Relaxed structures: Im-3m Na(100) on P42/mnm ZnSb2O6(100)

5 cells of Na(100) on 2 of ZnSb2O6(100), with [012] along [001]; the film is strained by −0.2% and −0.6% in the plane and +1.0% along its normal. The learned potential PET-MAD placed the film on the substrate, for up to three pairs of terminations. DFT then relaxed up to 6 Å on each side of the interface, with the rest of the substrate held and the rest of the film rigid, and the same atoms of each slab alone.

The interface (Na30O96Sb32Zn16), relaxed in r2SCAN+rVV10:
174
Lattice="0 9.299 0 -9.3351 0 0 0 0 43.2" pbc="T T F"
O -6.393 2.947 6.912
O -1.725 2.947 6.912
O -6.387 6.352 6.913
O -1.719 6.352 6.913
O -6.223 0 7.074
O -1.555 0 7.074
Zn -6.763 4.65 7.751
Zn -2.095 4.65 7.751
Sb -6.948 1.566 8.061
Sb -2.281 1.566 8.061
Sb -6.947 7.731 8.06
Sb -2.28 7.731 8.06
O -8.048 0 8.776
O -3.381 0 8.776
O -8.093 3.003 8.854
O -3.426 3.003 8.854
O -8.093 6.295 8.853
O -3.425 6.295 8.853
O -5.669 1.577 9.525
O -1.002 1.577 9.525
O -5.625 4.65 9.479
O -0.957 4.65 9.479
O -5.67 7.724 9.526
O -1.003 7.724 9.526
Zn -9.304 0.002 10.413
Zn -4.637 0.002 10.413
Sb -4.685 3.098 10.36
Sb -0.017 3.098 10.36
Sb -4.685 6.203 10.359
Sb -0.017 6.203 10.359
O -8.449 4.651 11.231
O -3.781 4.651 11.231
O -8.39 1.612 11.282
O -3.723 1.612 11.282
O -8.39 7.689 11.281
O -3.722 7.689 11.281
O -6.107 0.001 11.837
O -1.44 0.001 11.837
O -6.064 3.051 11.793
O -1.397 3.051 11.793
O -6.064 6.248 11.795
O -1.396 6.248 11.795
Sb -7.001 1.559 12.711
Sb -2.334 1.559 12.711
Zn -7.001 4.65 12.711
Zn -2.334 4.65 12.711
Sb -7.001 7.74 12.711
Sb -2.334 7.74 12.711
O -7.886 0 13.596
O -3.218 0 13.596
O -7.931 3.04 13.642
O -3.264 3.04 13.642
O -7.931 6.259 13.642
O -3.264 6.259 13.642
O -5.598 1.609 14.115
O -0.93 1.609 14.115
O -5.598 7.689 14.115
O -0.93 7.689 14.115
O -5.552 4.65 14.161
O -0.885 4.65 14.161
Zn -4.668 0 15.045
Zn 0 0 15.045
Sb -4.668 3.091 15.045
Sb 0 3.091 15.045
Sb -4.668 6.208 15.045
Sb 0 6.208 15.045
O -8.45 4.65 15.93
O -3.783 4.65 15.93
O -8.405 1.609 15.975
O -3.737 1.609 15.975
O -8.405 7.689 15.975
O -3.737 7.689 15.975
O -6.071 3.04 16.449
O -1.404 3.04 16.449
O -6.071 6.259 16.449
O -1.404 6.259 16.449
O -6.117 0 16.494
O -1.449 0 16.494
Sb -7.001 1.559 17.379
Sb -2.334 1.559 17.379
Zn -7.001 4.65 17.379
Zn -2.334 4.65 17.379
Sb -7.001 7.74 17.379
Sb -2.334 7.74 17.379
O -7.886 0 18.264
O -3.218 0 18.264
O -7.931 3.04 18.309
O -3.264 3.04 18.309
O -7.931 6.259 18.309
O -3.264 6.259 18.309
O -5.598 1.609 18.783
O -0.93 1.609 18.783
O -5.552 4.65 18.828
O -0.885 4.65 18.828
O -5.598 7.689 18.783
O -0.93 7.689 18.783
Zn -4.668 0 19.713
Zn 0 0 19.713
Sb -4.668 3.091 19.713
Sb 0 3.091 19.713
Sb -4.668 6.208 19.713
Sb 0 6.208 19.713
O -8.412 1.609 20.64
O -8.439 4.652 20.613
O -3.787 4.655 20.622
O -3.75 1.611 20.654
O -8.441 7.679 20.675
O -3.749 7.683 20.667
O -6.067 3.042 21.078
O -6.1 6.264 21.111
O -6.152 9.231 21.061
O -1.439 0.027 21.199
O -1.378 3.073 21.178
O -1.381 6.229 21.213
Sb -6.921 1.513 21.912
Zn -6.941 4.677 22.026
Sb -7.03 7.705 22.05
Sb -2.348 1.619 22.056
Sb -2.348 7.723 22.053
Zn -2.499 4.646 22.259
O -7.903 0.035 22.831
O -3.172 0.029 22.923
O -7.797 3.01 22.926
O -3.378 2.964 23.084
O -8.012 6.327 23.15
O -3.271 6.338 23.16
O -5.448 4.68 23.335
O -5.697 1.444 23.438
O -5.703 7.859 23.473
O -1.053 7.877 23.567
O -1.044 1.642 23.698
O -0.89 4.404 23.724
Zn -4.508 0.042 24.25
Zn -9.233 0.079 24.166
Sb -8.996 3.07 24.392
Sb -5.087 3.102 24.563
Sb -4.856 6.26 24.59
Sb -0.126 6.403 24.58
Na -2.328 3.096 25.041
Na -6.833 9.251 25.099
Na -2.179 0.052 25.26
O -8.494 1.52 25.485
O -3.778 4.612 25.521
O -3.856 7.896 25.513
O -8.576 7.975 25.548
O -3.942 1.554 25.564
O -8.372 4.285 25.78
Na -2.688 6.317 26.631
Na -7.215 6.238 26.69
Na -7.13 2.726 26.898
Na -8.963 0.099 27.318
Na -4.213 9.241 27.29
Na -4.017 3.218 27.404
Na -0.405 4.272 27.684
Na -6.208 0.007 29.938
Na -2.07 1.702 29.852
Na -4.184 5.693 29.908
Na -0.51 7.259 29.905
Na -7.635 3.67 30.192
Na -8.782 0.882 31.936
Na -5.048 2.742 31.936
Na -1.314 4.602 31.936
Na -6.915 6.462 31.936
Na -3.181 8.321 31.936
Na -2.256 1.801 34.033
Na -7.857 3.661 34.033
Na -4.123 5.521 34.033
Na -0.389 7.381 34.033
Na -5.99 9.241 34.033
Na -8.79 0.874 36.159
Na -5.056 2.734 36.159
Na -1.322 4.594 36.159
Na -6.923 6.454 36.159
Na -3.189 8.313 36.159

The strained slab of Im-3m Na(100) alone (Na30), relaxed in r2SCAN+rVV10:
30
Lattice="0 9.299 0 -9.3351 0 0 0 0 24" pbc="T T F"
Na -2.252 1.83 6.721
Na -7.866 3.699 6.714
Na -4.126 5.547 6.713
Na -0.41 7.412 6.72
Na -5.985 9.274 6.709
Na -8.794 0.904 8.889
Na -5.066 2.763 8.883
Na -1.331 4.625 8.886
Na -6.93 6.492 8.877
Na -3.202 8.341 8.896
Na -2.26 1.834 10.965
Na -7.865 3.7 10.968
Na -4.131 5.547 10.97
Na -0.396 7.412 10.97
Na -5.998 9.276 10.972
Na -8.796 0.909 13.067
Na -5.062 2.769 13.067
Na -1.328 4.629 13.067
Na -6.929 6.489 13.067
Na -3.195 8.349 13.067
Na -2.271 1.829 15.165
Na -7.872 3.689 15.165
Na -4.138 5.548 15.165
Na -0.403 7.408 15.165
Na -6.005 9.268 15.165
Na -8.804 0.901 17.291
Na -5.07 2.761 17.291
Na -1.336 4.621 17.291
Na -6.937 6.481 17.291
Na -3.203 8.341 17.291
